Relaxed structures: Pnma PtSi(011) on I4/mmm MoSi2(101)

3 cells of PtSi(011) on 9 of MoSi2(101), with [11-1] along [1-5-1]; the film is strained by +2.7% and +1.3% in the plane and −1.6% along its normal. The learned potential PET-MAD placed the film on the substrate, for up to three pairs of terminations. DFT then relaxed up to 6 Å on each side of the interface, with the rest of the substrate held and the rest of the film rigid, and the same atoms of each slab alone.

The interface (36 Mo, 48 Pt and 120 Si atoms), relaxed in r2SCAN+rVV10:
204
Lattice="-7.9947 -4.2231 0 4.7969 -12.6693 0 0 0 35.84" pbc="T T F"
Si -1.599 -13.816 6.577
Si 1.599 -13.816 6.577
Si -3.197 -9.593 6.577
Si 0.001 -9.593 6.577
Si 3.198 -9.593 6.577
Si -4.796 -5.37 6.577
Si -1.599 -5.37 6.577
Si 1.599 -5.37 6.577
Si 0 -1.147 6.577
Mo -3.196 -12.027 7.474
Mo 0.002 -12.027 7.474
Mo 3.2 -12.027 7.474
Mo -4.795 -7.804 7.474
Mo -1.597 -7.804 7.474
Mo 1.6 -7.804 7.474
Mo -6.394 -3.581 7.474
Mo -3.196 -3.581 7.474
Mo 0.002 -3.581 7.474
Si -3.196 -14.482 8.38
Si 0.002 -14.482 8.38
Si -4.795 -10.259 8.38
Si -1.597 -10.259 8.38
Si 1.601 -10.259 8.38
Si -6.394 -6.036 8.38
Si -3.196 -6.036 8.38
Si 0.002 -6.036 8.38
Si -1.597 -1.813 8.38
Si -3.198 -16.888 9.353
Si -4.796 -12.665 9.353
Si -1.599 -12.665 9.353
Si 1.599 -12.665 9.353
Si -6.396 -8.442 9.353
Si -3.198 -8.442 9.353
Si 0 -8.442 9.353
Si -4.796 -4.218 9.353
Si -1.599 -4.218 9.353
Mo -1.599 -15.097 10.374
Mo -3.198 -10.874 10.374
Mo 0 -10.874 10.374
Mo 3.198 -10.874 10.374
Mo -4.797 -6.651 10.374
Mo -1.599 -6.651 10.374
Mo 1.599 -6.651 10.374
Mo -3.198 -2.428 10.374
Mo 0 -2.428 10.374
Si -3.198 -13.294 11.345
Si 0 -13.294 11.345
Si 3.198 -13.294 11.345
Si -4.797 -9.071 11.345
Si -1.599 -9.071 11.345
Si 1.599 -9.071 11.345
Si -6.396 -4.848 11.345
Si -3.198 -4.848 11.345
Si 0 -4.848 11.345
Si -3.197 -15.69 12.33
Si -4.796 -11.472 12.329
Si -1.594 -11.462 12.333
Si 1.6 -11.467 12.329
Si -6.399 -7.253 12.316
Si -3.199 -7.251 12.324
Si -0.002 -7.251 12.328
Si -4.799 -3.02 12.316
Si -1.602 -3.024 12.32
Mo -1.595 -13.897 13.301
Mo 1.603 -13.89 13.313
Mo -3.191 -9.669 13.308
Mo 0.002 -9.663 13.334
Mo 3.206 -9.686 13.313
Mo -1.6 -5.452 13.307
Mo 1.598 -5.46 13.297
Mo -4.81 -5.447 13.297
Mo -0.005 -1.221 13.322
Si -3.184 -12.086 14.297
Si 0.019 -12.081 14.322
Si 3.191 -12.102 14.318
Si -4.805 -7.889 14.296
Si -1.604 -7.886 14.334
Si 1.592 -7.879 14.325
Si -0.004 -3.674 14.31
Si -6.389 -3.647 14.319
Si -3.205 -3.647 14.291
Si -6.457 -6.08 15.223
Si -3.249 -6.055 15.226
Si -3.142 -14.502 15.294
Si -0.008 -14.472 15.266
Si -4.769 -10.299 15.286
Si 1.586 -10.287 15.305
Si 0.032 -6.073 15.266
Si -1.536 -1.842 15.309
Si -1.592 -10.258 15.365
Mo -1.571 -12.671 16.189
Mo 1.663 -12.713 16.247
Mo 3.206 -8.525 16.161
Mo -3.248 -8.449 16.242
Mo -4.829 -4.277 16.192
Mo -1.609 -4.313 16.174
Mo 1.611 -4.299 16.186
Mo 0.021 -8.47 16.324
Mo -7.937 -4.301 16.322
Si -3.211 -2.599 16.918
Si -4.959 -6.69 16.998
Si -1.667 -6.68 16.962
Si 3.294 -10.937 17.087
Si -1.496 -15.116 17.202
Si -3.21 -10.987 17.197
Si 1.717 -6.709 17.158
Si 0.116 -11.006 17.273
Si -0.018 -2.756 17.288
Si -7.021 -5.163 18.504
Si -1.506 -12.853 18.629
Si 3.006 -8.627 18.625
Si -3.479 -7.418 18.63
Si -0.18 -7.342 18.722
Si -2.822 -1.491 18.812
Pt 3.59 -12.396 19.055
Pt -4.679 -5.225 19.134
Pt -1.859 -5.59 19.191
Pt 0.629 -9.472 19.297
Pt -6.167 -7.632 19.307
Pt -0.349 -14.963 19.507
Pt 0.739 -12.266 19.637
Pt -3.312 -11.296 19.64
Pt 1.919 -6.495 19.662
Pt -0.991 -2.807 19.703
Pt -3.202 -14.147 19.913
Pt -2.069 -8.697 20.005
Si 0.157 -4.938 20.326
Si -2.153 -16.31 20.399
Si 2.491 -10.637 20.403
Si -4.412 -9.106 20.401
Si -3.201 -3.707 20.36
Si -1.068 -10.847 20.502
Si -0.954 -1.11 21.445
Si 1.293 -8.246 21.464
Si -5.642 -6.773 21.482
Si -1.966 -6.713 21.459
Si 0.24 -13.895 21.6
Si -3.077 -12.449 21.725
Pt -3.86 -5.374 22.296
Pt 2.001 -12.412 22.352
Pt -4.936 -10.986 22.375
Pt 0.122 -3.145 22.421
Pt -1.991 -14.499 22.488
Pt -0.883 -8.792 22.486
Pt 3.079 -9.747 22.635
Pt 0.206 -6.035 22.552
Pt -6.741 -4.712 22.576
Pt -0.867 -11.759 22.729
Pt -3.844 -8.261 22.654
Pt -2.759 -2.691 22.654
Si -1.66 -4.709 23.433
Si 4.178 -11.777 23.452
Si -2.744 -10.293 23.477
Si 0.862 -10.243 23.486
Si -6.059 -8.814 23.451
Si -4.982 -3.272 23.477
Si -1.57 -13.5 24.582
Si 2.06 -13.378 24.579
Si -4.869 -11.971 24.579
Si -0.504 -7.869 24.582
Si -3.802 -6.34 24.579
Si 0.562 -2.239 24.582
Pt -3.799 -14.021 25.439
Pt 0.192 -12.014 25.427
Pt -2.733 -8.391 25.439
Pt 1.258 -6.383 25.427
Pt -5.671 -4.976 25.427
Pt -1.667 -2.76 25.439
Pt 0.253 -14.918 25.645
Pt 4.258 -12.769 25.645
Pt -2.671 -11.361 25.645
Pt 1.319 -9.287 25.645
Pt -5.61 -7.88 25.645
Pt -1.605 -5.73 25.645
Si -1.987 -15.52 26.479
Si 2.407 -11.33 26.476
Si -4.521 -9.922 26.476
Si -0.921 -9.889 26.479
Si -3.455 -4.291 26.476
Si 0.145 -4.258 26.479
Si -3.269 -13.107 27.693
Si 0.324 -13.07 27.686
Si -2.203 -7.476 27.693
Si 1.39 -7.439 27.686
Si -5.539 -6.031 27.686
Si -1.137 -1.845 27.693
Pt -1.506 -11.567 28.36
Pt 2.468 -9.549 28.356
Pt -4.461 -8.142 28.356
Pt -0.44 -5.936 28.36
Pt -7.369 -4.528 28.36
Pt -3.395 -2.511 28.356
Pt -1.436 -14.569 28.586
Pt 2.572 -12.442 28.577
Pt -4.357 -11.034 28.577
Pt -0.37 -8.938 28.586
Pt -3.291 -5.403 28.577
Pt 0.696 -3.307 28.586
Si 0.704 -11.033 29.329
Si 1.77 -5.402 29.329
Si -5.159 -3.995 29.329
Si -3.684 -15.131 29.352
Si -2.618 -9.5 29.352
Si -1.552 -3.869 29.352

The strained slab of Pnma PtSi(011) alone (48 Pt and 48 Si atoms), relaxed in r2SCAN+rVV10:
96
Lattice="-7.9947 -4.2231 0 4.7969 -12.6693 0 0 0 24" pbc="T T F"
Si -1.373 -12.756 6.556
Si 3.028 -8.58 6.569
Si -3.901 -7.173 6.569
Si -0.307 -7.125 6.556
Si -7.236 -5.717 6.556
Si -2.835 -1.542 6.569
Pt -0.291 -14.797 7.484
Pt 3.695 -12.736 7.499
Pt -3.234 -11.328 7.499
Pt 0.774 -9.167 7.484
Pt -6.154 -7.759 7.484
Pt -2.168 -5.697 7.499
Pt -3.085 -14.207 7.691
Pt 0.884 -12.19 7.685
Pt -2.019 -8.576 7.691
Pt 1.95 -6.559 7.685
Pt -4.979 -5.152 7.685
Pt -0.954 -2.945 7.691
Si -0.969 -10.708 8.268
Si 2.637 -10.627 8.264
Si -4.292 -9.22 8.264
Si 0.097 -5.078 8.267
Si -6.831 -3.67 8.268
Si -3.226 -3.589 8.264
Si 0.302 -13.835 9.544
Si -3.02 -12.467 9.546
Si 1.368 -8.204 9.544
Si -5.561 -6.797 9.544
Si -1.954 -6.836 9.546
Si -0.888 -1.206 9.546
Pt -1.917 -14.462 10.411
Pt 2.083 -12.436 10.392
Pt -4.846 -11.028 10.392
Pt -0.851 -8.831 10.411
Pt -3.78 -5.397 10.392
Pt 0.215 -3.201 10.411
Pt -0.79 -11.734 10.555
Pt 3.174 -9.759 10.551
Pt -3.755 -8.351 10.551
Pt 0.275 -6.103 10.555
Pt -6.653 -4.696 10.555
Pt -2.689 -2.721 10.551
Si 4.28 -11.777 11.412
Si -2.649 -10.37 11.412
Si 0.954 -10.281 11.423
Si -5.974 -8.873 11.423
Si -1.583 -4.739 11.412
Si -4.908 -3.243 11.423
Si -1.493 -13.538 12.546
Si 2.138 -13.416 12.544
Si -4.791 -12.008 12.544
Si -0.427 -7.907 12.546
Si -3.725 -6.378 12.544
Si 0.639 -2.276 12.546
Pt -3.722 -14.059 13.404
Pt 0.27 -12.052 13.392
Pt -2.656 -8.428 13.404
Pt 1.335 -6.421 13.392
Pt -5.593 -5.013 13.392
Pt -1.59 -2.797 13.404
Pt 0.33 -14.956 13.61
Pt 4.335 -12.806 13.61
Pt -2.593 -11.399 13.61
Pt 1.396 -9.325 13.61
Pt -5.533 -7.917 13.61
Pt -1.527 -5.768 13.61
Si -1.91 -15.557 14.443
Si 2.485 -11.367 14.441
Si -4.444 -9.96 14.441
Si -0.844 -9.926 14.443
Si -3.378 -4.329 14.441
Si 0.222 -4.296 14.443
Si -3.192 -13.144 15.657
Si 0.401 -13.107 15.651
Si -2.126 -7.513 15.657
Si 1.467 -7.476 15.651
Si -5.462 -6.069 15.651
Si -1.06 -1.882 15.657
Pt -1.429 -11.604 16.325
Pt 2.545 -9.587 16.32
Pt -4.384 -8.179 16.32
Pt -0.363 -5.973 16.325
Pt -7.291 -4.566 16.325
Pt -3.318 -2.548 16.32
Pt 2.649 -12.479 16.542
Pt -4.28 -11.071 16.542
Pt -3.214 -5.441 16.542
Pt -1.359 -14.607 16.551
Pt -0.293 -8.976 16.551
Pt 0.773 -3.345 16.551
Si -3.606 -15.168 17.317
Si 0.781 -11.071 17.294
Si -2.541 -9.538 17.317
Si 1.847 -5.44 17.294
Si -5.082 -4.032 17.294
Si -1.474 -3.907 17.317
